Relaxed structures from a DFT study of these cases:
- tricarbonyl(2,3-dimethylbutadiene)ruthenium adsorbed on a full inhibitor layer of trimethoxy(propyl)silane (bound by Si(nPr)(OMe)3 + H* → SiC5H13O2* + CH4O; 2.8 per nm²) on amorphous SiO2 with 4.1 OH per nm²
- the reaction [C5H13O2Si]* + Ru(dmbd)(CO)3 → [C5H13O2Si]Ru(dmbd)(CO)2* + CO (Ru(dmbd)(CO)3 = tricarbonyl(2,3-dimethylbutadiene)ruthenium) at a full inhibitor layer of trimethoxy(propyl)silane (bound by Si(nPr)(OMe)3 + H* → SiC5H13O2* + CH4O; 2.8 per nm²) on amorphous SiO2 with 4.1 OH per nm²
- the reaction Ru(dmbd)(CO)3 → Ru(dmbd)(CO)2* + CO (Ru(dmbd)(CO)3 = tricarbonyl(2,3-dimethylbutadiene)ruthenium) at a full inhibitor layer of trimethoxy(propyl)silane (bound by Si(nPr)(OMe)3 + H* → SiC5H13O2* + CH4O; 2.8 per nm²) on amorphous SiO2 with 4.1 OH per nm²
- the reaction O-H* + Ru(dmbd)(CO)3 → O-Ru(CO)3(dmbd·H)* (Ru(dmbd)(CO)3 = tricarbonyl(2,3-dimethylbutadiene)ruthenium) at a full inhibitor layer of trimethoxy(propyl)silane (bound by Si(nPr)(OMe)3 + H* → SiC5H13O2* + CH4O; 2.8 per nm²) on amorphous SiO2 with 4.1 OH per nm²
- tricarbonyl(2,3-dimethylbutadiene)ruthenium adsorbed on a full inhibitor layer of trimethoxy(propyl)silane (bound by Si(nPr)(OMe)3 + H* → SiC5H13O2* + CH4O; 2.8 per nm²), less one molecule per cell, on amorphous SiO2 with 4.1 OH per nm²
- the reaction [C5H13O2Si]* + Ru(dmbd)(CO)3 → [C5H13O2Si]Ru(dmbd)(CO)2* + CO (Ru(dmbd)(CO)3 = tricarbonyl(2,3-dimethylbutadiene)ruthenium) at a full inhibitor layer of trimethoxy(propyl)silane (bound by Si(nPr)(OMe)3 + H* → SiC5H13O2* + CH4O; 2.8 per nm²), less one molecule per cell, on amorphous SiO2 with 4.1 OH per nm²
- the reaction O-H* + Ru(dmbd)(CO)3 → O-Ru(CO)3(dmbd·H)* (Ru(dmbd)(CO)3 = tricarbonyl(2,3-dimethylbutadiene)ruthenium) at a full inhibitor layer of trimethoxy(propyl)silane (bound by Si(nPr)(OMe)3 + H* → SiC5H13O2* + CH4O; 2.8 per nm²), less one molecule per cell, on amorphous SiO2 with 4.1 OH per nm²
- the reaction Ru(dmbd)(CO)3 → Ru(dmbd)(CO)2* + CO (Ru(dmbd)(CO)3 = tricarbonyl(2,3-dimethylbutadiene)ruthenium) at a full inhibitor layer of trimethoxy(propyl)silane (bound by Si(nPr)(OMe)3 + H* → SiC5H13O2* + CH4O; 2.8 per nm²), less one molecule per cell, on amorphous SiO2 with 4.1 OH per nm²

They can include metastable forms and reference structures, such as a clean host or a free molecule. Learned potentials proposed many of the starting structures, and made any amorphous part.

A slab (C24H58O69RuSi32), relaxed in r2SCAN+rVV10 with the first 34 atoms held:
184
Lattice="12.0481 0 0 -0.1842 12.0409 0 0 0 35" pbc="T T F"
H 6.495 8.504 6
H 1.397 2.37 6.221
H 5.891 4.253 6.189
H 11.44 11.547 6.236
O 0.269 11.591 6.618
O 0.771 2.226 6.933
O 8.161 3.645 7.092
H 10.633 4.226 7.212
Si 6.606 3.958 7.436
Si 6.571 8.685 7.449
Si 0.771 0.764 7.654
O 7.192 10.182 7.743
H 2.94 4.14 7.884
Si 9.444 3.98 8.027
O 5.941 2.668 8.147
O 7.549 7.546 8.092
O 5.076 8.57 8.086
O 2.237 0.405 8.21
O 6.488 5.182 8.481
O 9.145 0.083 8.704
O 11.695 0.874 8.784
O 9.067 5.368 8.81
O 3.884 10.753 8.875
O 9.703 2.679 8.951
Si 7.654 6.183 8.968
Si 7.948 10.878 9.001
Si 3.326 0.06 9.346
Si 10.2 1.178 9.301
Si 4.285 9.267 9.312
O 8.806 9.659 9.647
O 2.968 8.441 9.835
O 6.863 11.426 10.101
O 5.329 9.28 10.562
O 2.308 11.819 10.685
Si 3.022 4.304 9.329
O 3.031 5.898 9.48
O 4.474 1.161 9.663
Si 5.364 2.512 9.66
O 4.383 3.74 9.993
O 1.799 3.609 10.136
O 7.304 6.468 10.516
Si 2.847 7.028 10.589
O 6.562 2.624 10.76
O 10.347 1.086 10.901
Si 9.196 9.478 11.218
O 1.403 6.782 11.294
O 10.662 10.047 11.502
O 11.747 3.268 11.553
O 4.121 7.053 11.608
Si 1.318 3.326 11.658
O 9.021 7.96 11.722
Si 7.109 11.475 11.721
O 9.065 3.161 11.83
Si 10.49 2.331 11.923
Si 4.977 8.412 11.924
O 7.965 0.856 12.03
Si 7.601 2.419 11.982
Si 7.67 7.09 11.957
Si 1.986 0.307 12.118
O 8.16 10.335 12.103
O 1.984 1.938 12.195
O 0.293 11.865 12.325
O 6.411 7.97 12.521
O 1.74 4.574 12.634
Si 1.189 6.11 12.767
Si 11.403 10.652 12.805
O 5.908 11.315 12.801
O 4.013 9.295 12.872
O 7.973 5.945 13.03
O 2.711 11.633 13.249
O 0.252 9.404 13.312
O 10.751 1.836 13.422
O 7.039 2.786 13.45
O 11.749 6.057 13.41
H 9.352 3.861 13.579
O 1.94 7.203 13.723
Si 3.338 10.309 13.942
O 10.368 11.302 13.887
Si 1.127 8.501 14.332
Si 10.261 0.749 14.521
O 9.303 4.208 14.479
Si 8.593 5.666 14.503
Si 5.917 11.342 14.452
O 8.713 1.099 14.825
H 0.931 2.776 14.813
H 4.666 7.492 14.848
Si 7.328 1.965 14.851
Si 11.301 6.489 14.943
O 9.715 6.788 14.86
O 2.283 9.49 14.862
O 6.197 0.813 14.973
O 4.474 10.81 14.953
H 2.398 1.795 15.1
O 7.015 10.358 15.109
O 0.066 7.854 15.364
H 9.703 9.32 15.379
C 1.738 2.562 15.519
O 7.462 5.593 15.648
H 2.315 3.476 15.667
O 11.073 0.931 15.885
C 4.898 7.607 15.908
H 7.213 3.889 16.024
O 11.705 5.339 15.996
H 7.075 6.445 15.962
O 7.123 2.921 16.119
O 6.281 7.926 16.072
H 4.255 8.38 16.333
H 4.703 6.663 16.419
C 9.635 9.53 16.444
Si 6.915 9.403 16.454
H 9.737 10.605 16.603
O 0.807 11.492 16.592
O 1.213 2.158 16.777
H 9.601 2.908 16.941
Si 0.241 0.863 16.969
H 10.438 9.006 16.96
O 8.401 9.06 16.976
H 2.812 11.145 16.973
H 2.129 6.829 17.079
H 4.961 2.538 17.216
C 1.832 10.943 17.41
H 8.939 4.449 17.52
H 1.695 9.861 17.469
H 4.86 10.247 17.484
H 3.919 1.175 17.593
Si 11.564 5.323 17.638
C 9.547 3.583 17.794
C 5.909 10.189 17.795
H 9.227 0.259 17.896
O 10.597 6.62 17.895
H 6.231 11.232 17.919
C 4.277 2.141 17.966
H 3.408 2.791 18.051
C 1.856 6.811 18.141
O 10.861 3.972 18.193
H 1.793 4.634 18.183
H 6.929 1.845 18.331
O 6.348 5.585 18.274
H 1.149 7.637 18.278
H 1.812 11.351 18.427
C 1.159 5.484 18.46
H 9.069 3.073 18.631
C 11.778 0.866 18.744
H 3.585 7.985 18.731
H 11.002 10.812 18.691
H 3.815 6.241 18.872
H 9.127 7.608 18.9
C 9.229 12.021 18.938
H 11.318 1.827 18.987
C 3.09 7.049 18.996
H 5.782 8.384 18.987
C 6.215 4.789 19.092
C 9.925 6.898 19.116
C 6.011 9.445 19.134
H 8.604 11.157 19.171
C 10.703 11.739 19.193
H 0.673 0.86 19.301
C 6.415 1.73 19.28
C 4.996 1.933 19.263
H 0.998 5.399 19.543
H 9.492 5.989 19.547
H 7.046 9.476 19.488
H 9.084 0.819 19.556
H 10.613 7.338 19.846
H 6.849 0.994 19.946
H 2.436 2.77 19.872
H 4.042 9.985 19.865
H 2.831 7.098 20.056
C 5.085 10.03 20.192
H 10.844 11.559 20.263
H 5.32 11.08 20.376
C 4.354 1.987 20.536
Ru 5.959 3.521 20.49
C 2.884 2.224 20.702
H 2.376 1.257 20.779
H 5.16 9.492 21.139
C 7.699 3.599 21.275
C 5.03 4.814 21.544
H 2.68 2.764 21.627
H 5.963 1.062 21.706
C 5.204 1.834 21.687
O 8.753 3.582 21.722
O 4.45 5.569 22.183
H 4.743 2.021 22.651

A slab (C24H58O69RuSi32), relaxed in r2SCAN+rVV10 with the first 34 atoms held:
184
Lattice="12.0481 0 0 -0.1842 12.0409 0 0 0 35" pbc="T T F"
H 6.495 8.504 6
H 1.397 2.37 6.221
H 5.891 4.253 6.189
H 11.44 11.547 6.236
O 0.269 11.591 6.618
O 0.771 2.226 6.933
O 8.161 3.645 7.092
H 10.633 4.226 7.212
Si 6.606 3.958 7.436
Si 6.571 8.685 7.449
Si 0.771 0.764 7.654
O 7.192 10.182 7.743
H 2.94 4.14 7.884
Si 9.444 3.98 8.027
O 5.941 2.668 8.147
O 7.549 7.546 8.092
O 5.076 8.57 8.086
O 2.237 0.405 8.21
O 6.488 5.182 8.481
O 9.145 0.083 8.704
O 11.695 0.874 8.784
O 9.067 5.368 8.81
O 3.884 10.753 8.875
O 9.703 2.679 8.951
Si 7.654 6.183 8.968
Si 7.948 10.878 9.001
Si 3.326 0.06 9.346
Si 10.2 1.178 9.301
Si 4.285 9.267 9.312
O 8.806 9.659 9.647
O 2.968 8.441 9.835
O 6.863 11.426 10.101
O 5.329 9.28 10.562
O 2.308 11.819 10.685
Si 3.026 4.307 9.331
O 3.05 5.9 9.481
O 4.477 1.158 9.663
Si 5.369 2.508 9.664
O 4.385 3.735 9.995
O 1.799 3.627 10.145
O 7.31 6.462 10.521
Si 2.857 7.029 10.59
O 6.56 2.617 10.778
O 10.348 1.082 10.9
Si 9.203 9.468 11.211
O 1.413 6.782 11.291
O 10.679 10.029 11.46
O 11.741 3.268 11.554
O 4.124 7.06 11.616
Si 1.312 3.334 11.663
O 9.025 7.953 11.722
Si 7.116 11.464 11.721
O 9.069 3.149 11.846
Si 10.496 2.319 11.93
Si 4.977 8.422 11.931
O 7.974 0.844 12.034
Si 7.605 2.405 11.997
Si 7.67 7.091 11.963
Si 1.99 0.313 12.116
O 8.174 10.33 12.099
O 1.979 1.944 12.191
O 0.299 11.86 12.319
O 6.415 7.979 12.518
O 1.719 4.579 12.65
Si 1.183 6.123 12.764
Si 11.419 10.628 12.764
O 5.92 11.303 12.807
O 4.014 9.3 12.885
O 7.961 5.959 13.055
O 2.738 11.646 13.226
O 0.284 9.388 13.254
O 10.776 1.802 13.42
O 11.727 6.101 13.373
O 7.065 2.756 13.479
H 9.342 3.874 13.556
O 1.937 7.202 13.735
O 10.365 11.246 13.843
Si 3.337 10.33 13.947
Si 1.129 8.516 14.322
Si 10.301 0.69 14.5
O 9.334 4.219 14.459
Si 8.595 5.661 14.518
Si 5.931 11.312 14.458
O 8.77 1.066 14.846
H 4.44 7.489 14.79
Si 7.384 1.929 14.873
H 3.018 2.01 14.876
Si 11.299 6.517 14.913
O 9.71 6.788 14.894
O 2.27 9.517 14.861
O 6.258 0.772 15
H 1.325 2.547 14.997
O 4.476 10.819 14.959
O 6.997 10.281 15.098
O 0.046 7.887 15.342
C 2.141 2.038 15.522
O 7.476 5.55 15.676
H 9.752 9.76 15.732
O 1.79 0.697 15.849
O 11.171 0.802 15.842
C 4.738 7.548 15.837
O 11.754 5.366 15.945
H 6.982 6.375 15.902
O 6.138 7.818 15.929
H 7.251 3.852 16.046
O 7.211 2.88 16.149
H 4.542 6.589 16.317
H 4.149 8.324 16.33
H 2.388 2.609 16.422
Si 6.843 9.242 16.372
Si 0.437 0.307 16.677
O 0.194 10.719 16.739
O 8.308 8.743 16.828
C 9.501 9.524 16.765
H 9.899 3.108 16.879
H 10.308 8.934 17.192
H 4.956 1.833 17.322
H 2.147 6.065 17.3
H 9.395 10.455 17.333
H 2.041 10.047 17.427
H 4.897 10.325 17.382
H 9.217 4.585 17.589
Si 11.906 5.394 17.583
H 0.666 8.929 17.603
C 0.975 9.972 17.666
C 9.846 3.71 17.786
C 5.878 10.011 17.754
H 2.079 4.411 17.861
H 4.186 0.386 17.961
C 1.656 5.409 18.031
O 5.658 5.143 18.065
O 11.172 6.767 18.079
H 6.382 10.937 18.062
C 4.469 1.416 18.205
H 7.163 1.752 18.179
O 11.162 4.087 18.206
H 0.457 2.142 18.28
C 0.385 1.052 18.365
H 3.551 1.97 18.399
H 10.283 0.957 18.547
H 9.386 3.13 18.587
H 9.228 7.155 18.637
H 5.248 8.138 18.641
H 0.814 10.324 18.691
H 1.271 0.726 18.923
C 5.85 4.431 18.945
C 5.704 9.081 18.962
C 11.161 0.699 19.15
C 10.186 6.902 19.096
C 6.825 1.553 19.189
H 10.924 11.656 19.302
C 5.407 1.427 19.376
H 6.687 8.815 19.364
C 1.978 5.878 19.456
H 3.065 5.945 19.578
H 1.591 6.893 19.597
H 10.082 5.982 19.677
H 3.857 9.961 19.673
H 7.506 0.967 19.796
H 10.483 7.711 19.768
C 4.851 9.71 20.057
H 11.114 2.499 20.347
H 2.847 1.788 20.368
Ru 6.117 3.25 20.422
H 1.769 3.937 20.398
H 5.306 10.633 20.424
C 11.088 1.417 20.491
H 0.313 4.918 20.479
C 1.405 4.961 20.528
C 4.949 1.392 20.727
H 4.721 9.035 20.906
H 10.174 1.168 21.036
C 7.853 3.836 20.973
H 3.208 0.239 21.13
H 11.938 1.146 21.123
C 3.498 1.294 21.087
O 8.904 4.154 21.303
H 1.688 5.291 21.528
C 5.06 4.343 21.575
H 6.876 0.917 21.661
C 5.962 1.493 21.744
H 3.314 1.724 22.072
O 4.423 4.976 22.289
H 5.61 1.614 22.762

A slab (C15H48O66Si32), relaxed in r2SCAN+rVV10 with the first 34 atoms held:
161
Lattice="12.0481 0 0 -0.1842 12.0409 0 0 0 30" pbc="T T F"
H 6.495 8.504 6
H 1.397 2.37 6.221
H 5.891 4.253 6.189
H 11.44 11.547 6.235
O 0.269 11.591 6.618
O 0.771 2.226 6.933
O 8.161 3.645 7.092
H 10.633 4.226 7.212
Si 6.606 3.958 7.436
Si 6.571 8.685 7.449
Si 0.771 0.764 7.654
O 7.192 10.182 7.744
H 2.94 4.14 7.884
Si 9.444 3.98 8.027
O 5.941 2.668 8.148
O 7.549 7.546 8.092
O 5.076 8.57 8.086
O 2.237 0.405 8.21
O 6.488 5.182 8.481
O 9.145 0.083 8.704
O 11.695 0.874 8.784
O 9.067 5.368 8.81
O 3.884 10.753 8.875
O 9.703 2.679 8.951
Si 7.654 6.183 8.968
Si 7.948 10.878 9.001
Si 3.326 0.06 9.346
Si 10.2 1.178 9.301
Si 4.285 9.267 9.312
O 8.806 9.659 9.647
O 2.968 8.441 9.835
O 6.863 11.426 10.101
O 5.329 9.28 10.562
O 2.308 11.819 10.685
Si 3.026 4.304 9.332
O 3.044 5.898 9.479
O 4.477 1.159 9.662
Si 5.37 2.509 9.666
O 4.387 3.737 9.995
O 1.802 3.622 10.149
O 7.307 6.463 10.519
Si 2.856 7.028 10.588
O 6.556 2.617 10.786
O 10.344 1.081 10.9
Si 9.201 9.468 11.212
O 1.412 6.784 11.29
O 10.678 10.027 11.46
O 11.74 3.264 11.55
O 4.125 7.056 11.611
Si 1.31 3.33 11.666
O 9.023 7.953 11.724
Si 7.115 11.465 11.72
O 9.066 3.151 11.848
Si 10.491 2.319 11.929
Si 4.976 8.419 11.929
O 7.969 0.844 12.039
Si 7.603 2.407 12.006
Si 7.667 7.09 11.961
Si 1.992 0.312 12.118
O 8.174 10.332 12.099
O 1.98 1.943 12.202
O 0.299 11.861 12.314
O 6.413 7.978 12.52
O 1.709 4.579 12.652
Si 1.175 6.122 12.76
Si 11.422 10.628 12.76
O 5.913 11.298 12.797
O 4.011 9.288 12.889
O 7.952 5.953 13.051
O 0.29 9.388 13.246
O 2.742 11.637 13.219
O 10.77 1.805 13.419
O 11.714 6.109 13.361
O 7.075 2.756 13.493
H 9.337 3.872 13.584
O 1.93 7.194 13.739
O 10.372 11.245 13.845
Si 3.337 10.323 13.946
Si 1.127 8.515 14.318
Si 5.93 11.312 14.447
Si 10.307 0.69 14.5
O 9.32 4.229 14.482
Si 8.578 5.67 14.52
O 8.774 1.053 14.852
H 3.219 1.848 14.946
Si 7.39 1.921 14.886
Si 11.281 6.529 14.897
O 9.692 6.804 14.88
H 4.403 7.482 14.914
O 2.27 9.511 14.862
O 6.257 0.769 14.99
O 4.48 10.811 14.954
O 7.005 10.285 15.081
H 1.644 2.629 15.217
O 0.034 7.893 15.333
C 2.374 1.925 15.63
O 7.455 5.585 15.678
H 9.763 9.773 15.735
O 1.813 0.625 15.783
O 11.189 0.812 15.835
O 11.722 5.376 15.933
H 6.984 6.426 15.895
C 4.727 7.588 15.951
O 6.127 7.862 15.996
H 7.262 3.827 16.069
O 7.235 2.859 16.173
H 4.147 8.383 16.424
Si 6.853 9.292 16.388
H 4.543 6.648 16.475
Si 0.466 0.306 16.647
H 2.738 2.306 16.589
O 0.171 10.721 16.746
O 8.314 8.777 16.843
C 9.513 9.547 16.771
H 9.96 3.031 16.933
H 2.117 6.131 17.212
H 10.316 8.954 17.199
H 9.418 10.483 17.332
H 2.041 10.068 17.389
H 4.95 10.47 17.394
H 9.259 4.552 17.517
Si 11.907 5.42 17.565
H 0.682 8.933 17.591
C 0.983 9.98 17.652
C 9.885 3.697 17.792
H 2.1 4.477 17.779
C 5.927 10.131 17.756
C 1.667 5.468 17.962
H 6.469 11.048 18.02
O 11.177 6.786 18.085
H 0.515 2.184 18.199
O 11.191 4.11 18.213
C 0.476 1.095 18.316
H 10.388 0.967 18.591
H 9.41 3.172 18.622
H 9.22 7.181 18.593
H 5.27 8.307 18.72
H 0.84 10.326 18.681
H 1.394 0.811 18.845
C 5.751 9.251 19
C 10.162 6.906 19.073
C 11.294 0.732 19.159
H 11.081 11.691 19.329
C 2.022 5.952 19.373
H 6.735 8.978 19.396
H 3.109 6.032 19.467
H 1.625 6.963 19.514
H 10.031 5.972 19.626
H 3.929 10.18 19.71
H 10.447 7.693 19.774
C 4.926 9.932 20.084
H 11.266 2.545 20.333
H 1.852 4.016 20.336
H 0.394 4.989 20.445
H 5.397 10.863 20.406
C 11.263 1.465 20.494
C 1.485 5.037 20.466
H 4.806 9.293 20.961
H 0.095 1.218 21.093
H 10.377 1.205 21.077
H 1.788 5.38 21.457

A slab (C15H48O66Si32), relaxed in r2SCAN+rVV10 with the first 34 atoms held:
161
Lattice="12.0481 0 0 -0.1842 12.0409 0 0 0 30" pbc="T T F"
H 6.495 8.504 6
H 1.397 2.37 6.221
H 5.891 4.253 6.189
H 11.44 11.547 6.235
O 0.269 11.591 6.618
O 0.771 2.226 6.933
O 8.161 3.645 7.092
H 10.633 4.226 7.212
Si 6.606 3.958 7.436
Si 6.571 8.685 7.449
Si 0.771 0.764 7.654
O 7.192 10.182 7.744
H 2.94 4.14 7.884
Si 9.444 3.98 8.027
O 5.941 2.668 8.148
O 7.549 7.546 8.092
O 5.076 8.57 8.086
O 2.237 0.405 8.21
O 6.488 5.182 8.481
O 9.145 0.083 8.704
O 11.695 0.874 8.784
O 9.067 5.368 8.81
O 3.884 10.753 8.875
O 9.703 2.679 8.951
Si 7.654 6.183 8.968
Si 7.948 10.878 9.001
Si 3.326 0.06 9.346
Si 10.2 1.178 9.301
Si 4.285 9.267 9.312
O 8.806 9.659 9.647
O 2.968 8.441 9.835
O 6.863 11.426 10.101
O 5.329 9.28 10.562
O 2.308 11.819 10.685
Si 3.02 4.304 9.329
O 3.024 5.897 9.484
O 4.474 1.161 9.663
Si 5.365 2.512 9.663
O 4.382 3.74 9.992
O 1.796 3.606 10.132
O 7.302 6.466 10.518
Si 2.843 7.03 10.591
O 6.556 2.625 10.772
O 10.343 1.087 10.901
Si 9.195 9.472 11.218
O 1.399 6.79 11.299
O 11.741 3.272 11.548
O 10.666 10.032 11.495
O 4.117 7.054 11.609
Si 1.313 3.328 11.654
O 9.012 7.957 11.727
Si 7.11 11.472 11.72
O 9.06 3.159 11.837
Si 10.487 2.331 11.923
Si 4.968 8.417 11.923
O 7.961 0.853 12.032
Si 7.596 2.416 11.995
Si 7.659 7.09 11.962
Si 1.983 0.31 12.115
O 8.166 10.337 12.103
O 1.979 1.941 12.194
O 0.289 11.866 12.304
O 6.402 7.976 12.524
O 1.736 4.577 12.628
Si 1.186 6.111 12.769
Si 11.413 10.646 12.79
O 5.905 11.303 12.793
O 3.995 9.301 12.864
O 7.946 5.95 13.047
O 0.279 9.406 13.287
O 2.7 11.639 13.254
O 10.759 1.831 13.417
O 11.745 6.058 13.412
O 7.049 2.774 13.471
H 9.33 3.867 13.568
O 1.941 7.197 13.731
Si 3.329 10.314 13.941
O 10.387 11.29 13.88
Si 1.131 8.503 14.326
Si 5.918 11.324 14.442
Si 10.282 0.738 14.514
O 9.306 4.214 14.47
Si 8.583 5.664 14.511
O 8.732 1.071 14.822
H 0.864 2.933 14.79
H 4.777 7.52 14.767
Si 7.348 1.94 14.867
Si 11.291 6.504 14.939
O 9.704 6.794 14.856
O 2.28 9.492 14.87
O 4.473 10.804 14.948
O 6.217 0.788 14.973
H 2.343 1.98 15.104
O 7.005 10.319 15.089
O 0.051 7.872 15.347
H 9.646 9.321 15.339
C 1.669 2.743 15.506
H 2.23 3.668 15.647
O 7.47 5.594 15.678
C 4.927 7.608 15.844
O 11.107 0.919 15.87
O 11.693 5.369 16.011
H 7.086 6.457 15.967
H 7.235 3.842 16.06
O 6.295 7.909 16.126
O 7.173 2.875 16.15
H 4.26 8.376 16.237
H 4.684 6.653 16.312
C 9.626 9.543 16.404
Si 6.918 9.406 16.46
H 9.744 10.618 16.548
O 0.979 11.693 16.607
O 1.135 2.351 16.765
H 9.712 3.116 16.872
H 10.443 9.016 16.89
Si 0.269 0.984 16.96
H 2.22 6.829 16.986
O 8.408 9.095 16.993
H 2.988 12.034 17.036
H 2.419 10.358 17.168
C 2.155 11.399 17.352
H 4.852 10.215 17.496
H 8.939 4.544 17.589
H 9.251 0.378 17.727
Si 11.605 5.425 17.655
C 9.595 3.692 17.79
C 5.909 10.22 17.782
H 6.188 11.281 17.834
O 10.681 6.762 17.882
C 1.936 6.89 18.043
H 1.245 7.738 18.111
H 1.828 4.717 18.215
O 10.869 4.12 18.274
C 1.216 5.596 18.444
H 1.997 11.534 18.428
H 9.13 3.065 18.55
H 3.665 8.092 18.581
H 10.991 10.899 18.591
C 11.751 0.949 18.72
C 9.373 0.033 18.757
H 3.889 6.357 18.829
C 3.165 7.173 18.894
H 8.588 11.172 18.884
H 11.285 1.905 18.972
H 9.412 7.936 18.955
C 10.173 7.178 19.139
H 5.856 8.498 19.095
C 10.653 11.811 19.094
C 6.08 9.568 19.16
H 0.622 0.921 19.317
H 8.961 0.809 19.406
H 1.063 5.578 19.53
H 7.128 9.633 19.466
H 9.722 6.341 19.681
H 10.967 7.611 19.758
H 2.892 7.286 19.946
H 4.138 10.123 19.947
C 5.193 10.213 20.217
H 10.735 11.607 20.166
H 5.418 11.278 20.314
H 5.328 9.748 21.195

A slab (C15H48O66Si32), relaxed in r2SCAN+rVV10 with the first 34 atoms held:
161
Lattice="12.0481 0 0 -0.1842 12.0409 0 0 0 30" pbc="T T F"
H 6.495 8.504 6
H 1.397 2.37 6.221
H 5.891 4.253 6.189
H 11.44 11.547 6.235
O 0.269 11.591 6.618
O 0.771 2.226 6.933
O 8.161 3.645 7.092
H 10.633 4.226 7.212
Si 6.606 3.958 7.436
Si 6.571 8.685 7.449
Si 0.771 0.764 7.654
O 7.192 10.182 7.744
H 2.94 4.14 7.884
Si 9.444 3.98 8.027
O 5.941 2.668 8.148
O 7.549 7.546 8.092
O 5.076 8.57 8.086
O 2.237 0.405 8.21
O 6.488 5.182 8.481
O 9.145 0.083 8.704
O 11.695 0.874 8.784
O 9.067 5.368 8.81
O 3.884 10.753 8.875
O 9.703 2.679 8.951
Si 7.654 6.183 8.968
Si 7.948 10.878 9.001
Si 3.326 0.06 9.346
Si 10.2 1.178 9.301
Si 4.285 9.267 9.312
O 8.806 9.659 9.647
O 2.968 8.441 9.835
O 6.863 11.426 10.101
O 5.329 9.28 10.562
O 2.308 11.819 10.685
Si 3.021 4.304 9.33
O 3.028 5.897 9.483
O 4.474 1.161 9.663
Si 5.366 2.512 9.663
O 4.384 3.741 9.992
O 1.799 3.607 10.136
O 7.304 6.463 10.519
Si 2.844 7.029 10.591
O 6.556 2.624 10.772
O 10.342 1.086 10.9
Si 9.195 9.471 11.217
O 1.401 6.786 11.297
O 11.741 3.271 11.545
O 10.668 10.026 11.491
O 4.118 7.055 11.61
Si 1.312 3.327 11.656
O 9.013 7.955 11.727
Si 7.11 11.471 11.721
O 9.061 3.16 11.836
Si 10.487 2.331 11.922
Si 4.969 8.418 11.924
O 7.961 0.853 12.034
Si 7.598 2.416 11.994
Si 7.659 7.089 11.963
Si 1.98 0.31 12.115
O 8.167 10.337 12.102
O 1.977 1.94 12.198
O 0.286 11.865 12.303
O 6.403 7.977 12.522
O 1.731 4.575 12.634
Si 1.184 6.112 12.768
Si 11.411 10.643 12.787
O 5.906 11.301 12.795
O 3.999 9.302 12.866
O 7.944 5.955 13.054
O 0.278 9.407 13.291
O 2.695 11.635 13.252
O 10.76 1.832 13.416
O 11.74 6.066 13.404
O 7.053 2.777 13.47
H 9.329 3.872 13.57
O 1.94 7.196 13.73
Si 3.331 10.315 13.942
O 10.376 11.287 13.869
Si 1.131 8.503 14.328
Si 5.917 11.329 14.445
Si 10.283 0.734 14.509
O 9.299 4.216 14.472
Si 8.583 5.669 14.518
H 4.957 7.604 14.737
O 8.738 1.078 14.828
Si 7.352 1.945 14.867
H 1.089 2.762 14.911
Si 11.294 6.502 14.935
O 9.707 6.795 14.864
O 2.285 9.487 14.868
O 4.469 10.816 14.949
O 6.22 0.794 14.97
O 7.002 10.324 15.095
H 2.413 1.596 15.196
O 0.053 7.87 15.349
H 9.614 9.295 15.376
C 1.85 2.432 15.624
O 7.475 5.606 15.692
H 2.539 3.258 15.805
C 5.028 7.639 15.825
O 11.128 0.904 15.852
O 11.704 5.359 15.995
H 7.14 6.473 16.022
H 7.24 3.846 16.068
O 7.172 2.879 16.152
H 4.772 6.658 16.225
O 6.369 7.946 16.22
H 4.32 8.375 16.209
C 9.654 9.573 16.427
Si 6.939 9.475 16.509
H 9.862 10.641 16.507
O 0.798 11.43 16.706
H 9.735 3.15 16.813
O 1.25 2.073 16.864
H 10.448 9.01 16.911
Si 0.224 0.815 17.009
H 2.243 6.803 16.954
O 8.428 9.267 17.09
H 2.285 10.103 17.156
H 4.829 10.22 17.508
Si 11.632 5.403 17.64
C 1.814 10.979 17.598
H 8.937 4.475 17.686
C 9.636 3.639 17.781
C 5.886 10.306 17.784
H 6.098 11.383 17.77
H 2.579 11.748 17.754
O 10.705 6.732 17.889
C 1.993 6.84 18.021
H 1.326 7.702 18.135
H 9.548 0.272 18.21
O 10.912 4.082 18.248
H 1.848 4.668 18.169
C 1.253 5.555 18.413
H 9.234 2.928 18.503
H 3.761 7.995 18.552
H 1.388 10.7 18.567
C 11.562 0.88 18.713
H 3.968 6.247 18.706
C 3.258 7.068 18.837
H 10.366 11.004 18.788
H 11.351 1.93 18.936
C 10.316 0.02 18.95
H 9.486 7.935 18.992
C 10.227 7.152 19.157
H 5.959 8.667 19.199
C 6.107 9.752 19.198
H 0.303 0.589 19.418
H 1.113 5.526 19.501
H 7.149 9.912 19.487
H 9.758 6.325 19.699
H 11.042 7.555 19.769
H 3.025 7.133 19.903
H 4.131 10.211 19.961
C 5.177 10.394 20.22
H 5.323 11.476 20.253
C 9.745 0.202 20.351
H 9.473 1.246 20.526
H 8.67 11.632 20.506
H 10.296 11.966 21.111
H 5.347 9.999 21.223
